Relaxed structures: P-43m Cu3VSe4(110) on F-43m GaAs(110)

1 cell of Cu3VSe4(110) on 2 of GaAs(110), with [001] along [001]; the film is strained by +1.9% and +1.9% in the plane and −1.3% along its normal. The learned potential PET-MAD placed the film on the substrate, for up to three pairs of terminations. DFT then relaxed up to 6 Å on each side of the interface, with the rest of the substrate held and the rest of the film rigid, and the same atoms of each slab alone.

The interface (24 As, 18 Cu, 24 Ga, 24 Se and 6 V atoms), relaxed in r2SCAN+rVV10:
96
Lattice="0 5.6497 0 -7.9899 0 0 0 0 60.48" pbc="T T F"
As -4.003 1.229 6.512
As -0.008 1.229 6.512
Ga -6 2.421 7.181
Ga -2.005 2.421 7.181
Ga -3.996 0.015 8.666
Ga -0.001 0.015 8.666
As -5.995 4.246 8.766
As -2 4.246 8.766
As -3.996 1.387 10.731
As -0.001 1.387 10.731
Ga -5.992 2.811 10.763
Ga -1.998 2.811 10.763
Ga -3.995 0 12.745
Ga 0 0 12.745
As -5.992 4.237 12.745
As -1.998 4.237 12.745
As -3.995 1.412 14.742
As 0 1.412 14.742
Ga -5.992 2.825 14.742
Ga -1.998 2.825 14.742
Ga -3.995 0 16.74
Ga 0 0 16.74
As -5.992 4.237 16.74
As -1.998 4.237 16.74
As -3.995 1.412 18.737
As 0 1.412 18.737
Ga -5.992 2.825 18.737
Ga -1.998 2.825 18.737
Ga -3.995 0 20.735
Ga 0 0 20.735
As -5.992 4.237 20.735
As -1.998 4.237 20.735
As -3.995 1.412 22.732
As 0 1.412 22.732
Ga -5.992 2.825 22.732
Ga -1.998 2.825 22.732
As -5.991 4.226 24.737
As -1.99 4.22 24.746
Ga -3.983 5.635 24.713
Ga -0.003 5.647 24.729
As -3.97 1.433 26.707
As -0.017 1.41 26.74
Ga -6.003 2.806 26.749
Ga -1.98 2.881 26.817
Ga -3.876 5.298 28.322
Ga -0.058 5.43 28.553
As -5.956 4.162 28.778
As -1.986 4.013 29.009
Cu -6.36 2.878 30.639
Se -7.94 1.164 30.778
V -7.907 2.485 32.727
Se -1.78 3.807 32.661
Se -5.985 3.866 32.72
Cu -7.904 5.31 32.706
Se -7.901 1.107 34.624
Cu -5.902 2.436 34.645
Cu -1.895 2.475 34.63
Se -3.892 1.127 34.652
V -3.895 2.499 36.56
Se -5.81 3.867 36.559
Se -1.985 3.862 36.56
Cu -3.9 5.322 36.56
Se -7.884 1.13 38.522
Se -3.891 1.128 38.469
Cu -5.887 2.469 38.494
Cu -1.894 2.466 38.495
V -7.889 2.499 40.432
Se -5.98 3.862 40.432
Se -1.815 3.867 40.431
Cu -7.894 5.322 40.432
Se -7.886 1.128 42.341
Se -3.89 1.13 42.394
Cu -5.889 2.466 42.368
Cu -1.892 2.469 42.366
V -3.895 2.499 44.304
Se -5.81 3.867 44.303
Se -1.985 3.862 44.304
Cu -3.9 5.322 44.304
Se -3.891 1.128 46.213
Cu -5.887 2.469 46.238
Cu -1.894 2.466 46.239
Se -7.884 1.13 46.266
V -7.889 2.499 48.176
Se -5.98 3.862 48.176
Se -1.815 3.867 48.175
Cu -7.894 5.322 48.176
Se -7.889 1.128 50.084
Se -3.922 1.136 50.127
Cu -1.903 2.445 50.099
Cu -5.91 2.499 50.129
V -3.918 2.509 52.033
Se -1.929 3.899 52.002
Cu -3.893 5.324 52.042
Se -5.774 3.825 52.109
Cu -1.898 2.17 53.51
Se -3.88 1.128 53.945

The strained slab of P-43m Cu3VSe4(110) alone (18 Cu, 24 Se and 6 V atoms), relaxed in r2SCAN+rVV10:
48
Lattice="0 5.6497 0 -7.9899 0 0 0 0 38.4" pbc="T T F"
Se -7.876 1.104 7.629
Cu -5.969 2.307 7.93
V -7.887 2.481 9.543
Se -1.754 3.812 9.454
Cu -7.871 5.309 9.541
Se -5.908 3.882 9.583
Cu -1.89 2.497 11.436
Se -7.9 1.117 11.46
Se -3.877 1.127 11.487
Cu -5.895 2.434 11.484
V -3.879 2.496 13.395
Se -5.794 3.864 13.393
Se -1.969 3.86 13.394
Cu -3.884 5.319 13.394
Se -3.875 1.125 15.304
Cu -5.87 2.466 15.329
Cu -1.878 2.463 15.33
Se -7.868 1.127 15.356
V -7.874 2.496 17.266
Se -5.964 3.86 17.266
Se -1.799 3.864 17.265
Cu -7.878 5.319 17.266
Se -7.87 1.125 19.176
Se -3.874 1.127 19.228
Cu -5.873 2.463 19.202
Cu -1.876 2.466 19.201
V -3.879 2.496 21.138
Se -5.794 3.864 21.137
Se -1.969 3.86 21.138
Cu -3.884 5.319 21.138
Se -3.875 1.125 23.047
Se -7.868 1.127 23.1
Cu -5.87 2.466 23.073
Cu -1.878 2.463 23.074
V -7.874 2.496 25.01
Se -5.964 3.86 25.01
Se -1.799 3.864 25.009
Cu -7.878 5.319 25.01
Se -7.873 1.125 26.918
Cu -1.887 2.442 26.933
Se -3.906 1.133 26.962
Cu -5.894 2.496 26.963
Se -1.913 3.896 28.836
V -3.902 2.506 28.867
Se -5.758 3.822 28.943
Cu -3.877 5.321 28.877
Cu -1.882 2.167 30.345
Se -3.864 1.125 30.779
